Relaxed surfaces of LiCu2B3S6 (I-42d)

Miller indices refer to the conventional cell with roughly a = 5.0 Å, c = 27.0 Å. A slab's termination, or an adsorbate's site, needn't be the most stable one. Unless it was free, the lattice is the bulk crystal's, which may come from another functional.

A (110) slab (18 B, 12 Cu, 6 Li and 36 S atoms), relaxed in r2SCAN+rVV10:
72
Lattice="7.1339 0 0 -3.5669 13.2928 0 0 0 23.4787" pbc="T T F"
S 1.957 3.378 6.818
S -1.502 8.022 6.764
S 1.947 12.298 6.818
Li 3.463 0.241 7.104
S 1.547 7.703 7.43
S 5.031 3.207 7.481
S -2.102 12.088 7.486
Cu 0.019 4.12 7.631
Cu 3.64 8.666 7.551
B -0.117 8.644 7.674
B 3.319 4.036 7.777
B 3.325 12.884 7.764
S -0.131 1.166 8.796
S 3.384 5.56 8.843
Li -1.748 6.786 8.807
Cu 1.924 11.309 8.841
Cu 1.887 2.376 8.87
S -0.076 10.062 8.878
B 1.798 6.656 9.047
B 5.373 2.193 9.09
B -1.721 11.113 9.083
S 3.782 1.113 9.305
S 0.195 5.583 9.3
S 3.799 10.023 9.326
S 2.002 7.785 10.623
S 5.559 3.341 10.673
S -1.554 12.224 10.675
Li 0.025 0.076 10.841
Cu 0.024 8.873 10.841
B 3.586 0.02 10.882
B 0.013 4.461 10.879
Cu 3.595 4.466 10.853
B 3.591 8.886 10.878
S 1.605 3.337 10.994
S -1.958 7.766 11.003
S 1.6 12.204 11.011
S 3.392 1.12 12.476
S -0.183 5.558 12.468
S 3.389 9.983 12.484
B 1.808 2.24 12.601
Cu 5.374 2.226 12.638
B -1.765 6.666 12.597
Li 1.809 6.722 12.638
Cu -1.756 11.112 12.625
B 1.796 11.107 12.6
S 3.797 5.578 12.804
S 0.209 9.988 12.806
S 0.218 1.138 12.856
S 2.016 3.377 14.152
S -1.568 7.76 14.174
S 1.979 12.23 14.179
B 0.014 0.009 14.431
B 3.629 4.467 14.396
B 0.023 8.84 14.388
S 5.275 3.416 14.601
Cu 0.141 4.663 14.638
Cu 3.67 9.023 14.609
S -1.966 12.206 14.635
Li 3.602 0.14 14.672
S 1.653 7.812 14.683
B 1.541 6.238 15.715
B -2.032 10.683 15.702
B 5.233 1.997 15.805
Cu 1.803 10.766 15.847
Cu 1.857 2.019 15.928
S -0.237 1.057 16.048
S 3.248 5.441 15.993
S -0.32 9.853 15.998
Li 5.247 6.887 16.375
S 3.848 1.376 16.715
S 0.163 5.652 16.661
S 3.74 10.024 16.661

A (106) slab (42 B, 28 Cu, 14 Li and 84 S atoms), relaxed in r2SCAN+rVV10:
168
Lattice="5.0444 0 0 0 40.2847 0 0 0 24.5132" pbc="T T F"
S 1.768 18.028 6.655
S 1.327 4.675 6.904
S 1.261 31.532 6.885
S 1.769 7.683 6.991
S 0.726 0.941 7.111
S 1.554 34.548 7.115
Li 2.487 39.723 7.073
S 0.887 14.353 7.236
S 1.612 21.041 7.194
S 0.901 27.712 7.159
Li 2.431 29.457 7.162
S 1.267 37.605 7.428
S 1.252 10.677 7.498
Cu 2.297 16.059 7.522
S 1.279 24.069 7.55
Cu 2.041 2.681 7.58
B 2.25 5.995 7.642
B 2.333 19.375 7.638
Cu 2.259 12.669 7.697
Cu 2.3 26.069 7.669
B 2.141 32.851 7.663
B 2.282 36.111 7.79
B 2.322 9.212 7.888
B 2.287 22.578 7.997
Li 0.162 17.445 8.456
Li 0.142 7.326 8.677
S 3.867 36.137 8.667
B 0.034 0.729 8.819
Cu 0.069 4.062 8.802
S 3.895 9.262 8.786
S 3.908 22.652 8.815
B 0.128 27.604 8.845
Cu 0.118 30.905 8.792
S 4.018 39.34 8.85
S 4.079 12.481 8.916
B 0.091 14.179 8.921
Cu 0.121 20.781 8.927
S 4.106 25.905 8.912
S 3.52 32.636 8.915
Cu 0.069 34.265 8.877
B 5.016 37.743 8.892
S 3.752 2.215 9.042
S 3.522 5.784 8.98
B 5.044 10.856 8.98
S 3.573 19.187 9.01
B 0.012 24.277 8.999
S 3.843 29.052 9.049
S 3.827 15.627 9.135
S 1.239 0.744 10.387
S 1.293 27.631 10.415
Cu 2.519 8.895 10.514
S 1.278 14.187 10.474
S 1.543 17.314 10.535
S 0.961 37.492 10.54
Cu 2.511 39.152 10.522
B 2.53 2.201 10.556
S 1.552 3.899 10.556
B 2.544 5.541 10.638
S 1.001 10.614 10.631
Cu 2.535 12.316 10.567
B 2.546 15.642 10.597
Cu 2.539 22.344 10.562
Li 2.568 25.756 10.613
B 2.594 29.062 10.556
S 1.588 30.747 10.558
B 2.587 32.402 10.613
Li 2.541 35.82 10.594
S 1.257 7.014 10.743
B 2.584 18.935 10.672
S 1.011 24.037 10.651
S 1.304 33.887 10.748
S 1.315 20.43 10.831
S 3.78 5.565 12.102
S 3.853 32.42 12.06
S 3.491 1.964 12.232
Li 5.038 3.631 12.203
B 5.034 7.032 12.232
Cu 0.056 17.082 12.244
S 3.808 18.95 12.157
Cu 0.068 30.527 12.246
B 0.035 33.898 12.215
B 0.007 37.289 12.22
Cu 0.056 0.357 12.269
S 4.027 8.719 12.257
B 5.034 10.406 12.281
Li 5.038 13.808 12.31
S 3.491 15.475 12.281
B 0.007 20.434 12.294
S 4.095 22.141 12.262
B 0.035 23.825 12.298
Cu 0.068 27.197 12.267
S 3.565 28.862 12.257
S 4.095 35.582 12.251
S 3.78 11.874 12.411
S 3.808 38.773 12.356
S 3.853 25.303 12.453
S 1.315 37.293 13.683
S 1.257 10.425 13.77
S 1.304 23.837 13.765
B 2.584 38.789 13.842
B 2.546 1.797 13.916
Cu 2.535 5.122 13.946
S 1.001 6.825 13.882
B 2.544 11.897 13.876
Li 2.541 21.904 13.919
B 2.587 25.321 13.9
Li 2.568 31.968 13.9
S 1.011 33.687 13.862
S 1.543 0.125 13.978
S 1.278 3.252 14.04
Cu 2.519 8.544 13.999
S 1.552 13.54 13.957
B 2.53 15.238 13.958
Cu 2.511 18.572 13.991
S 0.961 20.232 13.973
S 1.588 26.976 13.955
B 2.594 28.661 13.957
Cu 2.539 35.38 13.951
S 1.239 16.694 14.126
S 1.293 30.093 14.098
S 3.827 1.812 15.378
B 5.044 6.583 15.533
S 3.522 11.654 15.533
S 3.752 15.223 15.472
S 3.843 28.671 15.464
B 0.012 33.447 15.515
S 3.573 38.536 15.503
B 0.091 3.26 15.592
S 4.079 4.958 15.598
B 5.016 19.98 15.622
Cu 0.069 23.458 15.636
S 3.52 25.087 15.598
S 4.106 31.819 15.601
Cu 0.121 36.942 15.586
S 3.895 8.177 15.727
Cu 0.069 13.377 15.711
B 0.034 16.709 15.695
S 4.018 18.384 15.664
Cu 0.118 26.819 15.721
B 0.128 30.119 15.669
S 3.908 35.071 15.698
Li 0.142 10.113 15.836
S 3.867 21.587 15.846
Li 0.162 40.279 16.058
B 2.287 35.146 16.516
B 2.322 8.227 16.626
B 2.282 21.613 16.724
Cu 2.259 4.77 16.817
Cu 2.3 31.654 16.844
B 2.25 11.444 16.871
Cu 2.041 14.758 16.933
B 2.141 24.872 16.85
B 2.333 38.348 16.875
Cu 2.297 1.379 16.991
S 1.252 6.761 17.016
S 1.279 33.655 16.963
S 1.267 20.119 17.086
S 0.887 3.085 17.278
S 1.612 36.682 17.32
S 0.726 16.497 17.402
Li 2.487 18.001 17.44
S 1.554 23.175 17.398
Li 2.431 28.266 17.351
S 0.901 30.012 17.354
S 1.769 9.755 17.522
S 1.327 12.763 17.61
S 1.261 26.191 17.629
S 1.768 39.695 17.859

A (105) slab (18 B, 12 Cu, 6 Li and 36 S atoms), relaxed in r2SCAN+rVV10 with the first 27 atoms held:
72
Lattice="5.0444 0 0 -2.5222 18.3231 0 0 0 24.8125" pbc="T T F"
Li 2.522 7.908 10.423
B 2.522 4.566 10.73
S 1.251 6.035 10.782
S 1.536 2.893 10.881
B 2.522 1.22 11.032
S -1.271 18.074 10.979
Li 0 16.201 11.338
S -1.549 14.52 11.495
Cu 0 12.865 11.65
B 0 9.513 11.947
S -1.261 10.997 11.995
S -0.973 7.839 12.11
S 3.793 4.696 12.194
B 0 6.172 12.253
Cu 0 2.835 12.565
S 3.509 1.157 12.711
Cu 2.522 17.801 12.856
B 2.522 14.465 13.168
S 1.271 15.941 13.227
S 1.549 12.798 13.311
S 1.261 9.639 13.426
B 2.522 11.123 13.474
Cu 2.522 7.772 13.771
S 0.973 6.117 13.926
Li 2.522 4.436 14.083
B 2.522 1.094 14.389
S 1.251 2.563 14.442
S 1.19 3.387 7.136
S 1.518 6.423 7.095
S 1.308 9.538 7.2
Li 2.372 1.344 7.602
B 2.263 8.039 7.639
S -1.678 17.922 7.736
B 2.078 4.771 7.782
S -1.019 11.291 8.33
S -1.305 14.32 8.381
Cu -0.274 16.323 8.368
S 3.864 8.101 8.488
B 0 9.697 8.592
Cu 0.036 6.245 8.874
B -0.268 12.878 8.9
S 3.463 4.642 9.044
Cu 0.07 2.888 9.096
B -2.453 17.94 9.424
S 3.783 1.078 9.519
S 1.534 16.248 9.624
S 1.303 13.018 9.808
B 2.49 14.631 9.836
Cu 2.557 11.171 10.089
S 0.952 9.578 10.275
S -1.252 14.583 14.648
S -0.965 17.741 14.568
B 0.057 16.064 14.746
S 3.505 11.052 15.134
Cu 0.053 9.467 15.347
Li 0.145 12.826 15.391
B -0.029 5.989 15.593
S 3.843 7.61 15.612
S 4.071 4.372 15.824
Cu 2.257 17.61 15.758
S 3.764 1.258 15.876
B 0.085 2.675 15.992
Cu 2.258 14.282 16.289
B 2.252 7.738 16.475
B 2.247 10.972 16.503
S 0.847 16.016 16.458
S 1.245 6.284 17.025
Cu 2.242 4.242 17.064
S 1.546 9.344 17.098
Li 2.065 0.533 17.342
S 1.654 12.412 17.322
S 0.891 2.574 17.663

A (001) slab (6 B, 4 Cu, 2 Li and 12 S atoms), relaxed in r2SCAN+rVV10 with the first 10 atoms held:
24
Lattice="5.0444 0 0 0 5.0444 0 0 0 27.4328" pbc="T T F"
S 4.071 1.251 11.493
S 0.973 3.793 11.493
B 0 0 12.605
Li 2.522 2.522 12.605
S 1.251 0.973 13.716
S 3.793 4.071 13.716
B 2.522 0 14.819
Cu 0 2.522 14.811
S 3.509 1.261 15.928
S 1.536 3.783 15.928
S 1.924 3.69 6.815
Cu 0.582 4.702 8.254
B 2.297 2.97 8.354
S 1.272 1.6 9.245
S 3.875 3.569 9.241
Cu 2.523 0.015 10.342
B 5.03 2.509 10.409
B 2.522 2.507 17.003
Cu 0.013 0.031 17.102
S 1.315 1.553 18.197
S 3.72 3.544 18.16
B 0.173 2.799 19.003
Li 2.905 3.547 20.463
S 0.419 3.376 20.653

A (001) slab (6 B, 4 Cu, 2 Li and 12 S atoms), relaxed in r2SCAN+rVV10:
24
Lattice="5.0444 0 0 0 5.0444 0 0 0 27.4328" pbc="T T F"
S 1.252 0.613 6.902
Cu 0.306 2.12 8.216
B 2.117 0.251 8.367
S 3.463 1.304 9.223
S 1.547 3.714 9.239
Li 5.03 0.001 10.321
B 2.563 2.553 10.42
S 1.29 1.546 11.491
S 3.799 3.517 11.515
Cu 2.535 0.016 12.602
B 0.026 2.524 12.606
S 4.082 1.261 13.716
S 1.016 3.783 13.716
Cu 2.535 2.506 14.83
B 0.026 5.043 14.827
S 1.29 0.976 15.942
S 3.799 4.05 15.918
B 2.563 5.014 17.013
Li 5.03 2.521 17.112
S 3.463 1.218 18.21
S 1.547 3.853 18.194
B 2.117 2.271 19.065
Cu 0.306 0.402 19.217
S 1.252 1.909 20.531

A (110) slab (30 B, 20 Cu, 10 Li and 60 S atoms), relaxed in r2SCAN+rVV10 with the first 48 atoms held:
120
Lattice="7.1339 0 0 -3.5669 13.2928 0 0 0 30.6126" pbc="T T F"
S 3.37 1.112 12.42
S -0.211 5.535 12.434
S 3.373 9.97 12.437
B 1.783 2.214 12.631
Cu 5.35 2.206 12.631
B -1.783 6.646 12.631
Li 1.783 6.646 12.631
Cu -1.783 11.087 12.631
B 1.783 11.079 12.631
S 0.197 1.112 12.842
S 3.778 5.535 12.828
S 0.194 9.97 12.825
S 1.978 3.323 14.22
S -1.587 7.758 14.204
S 1.994 12.181 14.218
B 0 0 14.415
Li 3.567 0 14.415
Cu 0 4.441 14.415
B 3.567 4.433 14.415
B 0 8.86 14.415
Cu 3.567 8.852 14.415
S 5.156 3.323 14.609
S 1.587 7.758 14.625
S -1.994 12.181 14.611
S -0.197 1.112 15.987
S 3.356 5.535 16.001
S -0.194 9.97 16.004
Cu 1.783 2.206 16.198
B 5.35 2.214 16.198
Li -1.783 6.646 16.198
B 1.783 6.646 16.198
B -1.783 11.079 16.198
Cu 1.783 11.087 16.198
S 3.764 1.112 16.409
S 0.211 5.535 16.395
S 3.761 9.97 16.392
S 5.545 3.323 17.787
S 1.98 7.758 17.771
S -1.573 12.181 17.785
Li 0 0 17.982
B 3.567 0 17.982
B 0 4.433 17.982
Cu 3.567 4.441 17.982
Cu 0 8.852 17.982
B 3.567 8.86 17.982
S 1.589 3.323 18.176
S -1.98 7.758 18.192
S 1.573 12.181 18.178
S 1.941 3.343 6.822
S -1.509 7.98 6.756
S 1.93 12.257 6.826
Li 3.445 0.203 7.083
S 1.533 7.667 7.428
S 5.012 3.177 7.471
Cu 3.629 8.624 7.528
S -2.117 12.052 7.48
Cu -0.001 4.083 7.618
B -0.129 8.608 7.67
B 3.302 4.006 7.777
B 3.311 12.85 7.762
S -0.148 1.135 8.789
Li -1.77 6.768 8.814
Cu 1.87 2.349 8.883
S 3.365 5.527 8.85
S -0.096 10.02 8.883
Cu 1.904 11.274 8.857
B 1.776 6.623 9.046
B 5.351 2.157 9.077
B -1.742 11.072 9.076
S 3.762 1.07 9.275
S 0.171 5.548 9.282
S 3.778 9.979 9.303
S 1.975 7.746 10.625
S 5.533 3.303 10.661
S -1.576 12.179 10.667
Li 0.006 0.037 10.83
B -0.024 4.431 10.857
Cu 3.575 4.432 10.862
Cu -0.002 8.836 10.858
B 3.559 8.856 10.859
B -0.013 13.28 10.853
S 1.578 3.32 11.02
S -1.988 7.737 11.025
S 1.576 12.181 11.032
S 3.363 1.09 19.587
S -0.208 5.534 19.581
S 3.361 9.966 19.593
B 1.775 2.209 19.753
Cu 5.348 2.19 19.755
B 5.337 6.633 19.76
Li 1.789 6.683 19.783
Cu -1.776 11.078 19.75
B 1.759 11.077 19.756
S 3.774 5.533 19.946
S 0.191 1.099 19.988
S 0.183 9.949 19.952
S 1.994 3.333 21.31
S -1.589 7.716 21.338
S 1.954 12.195 21.33
B 3.608 4.426 21.537
B 0.001 8.804 21.535
B 3.559 13.269 21.567
S 5.255 3.374 21.729
Cu 3.654 8.995 21.729
Li 3.581 0.121 21.798
Cu 0.12 4.627 21.756
S 1.635 7.782 21.824
S -1.985 12.173 21.762
B -2.049 10.653 22.835
B 5.222 1.961 22.942
B 1.528 6.203 22.851
Cu 1.782 10.729 22.994
Cu 1.846 1.978 23.085
S 3.234 5.406 23.133
S -0.338 9.823 23.141
S -0.25 1.02 23.185
Li 5.228 6.849 23.529
S 0.146 5.611 23.787
S 3.725 9.989 23.791
S 3.841 1.334 23.857
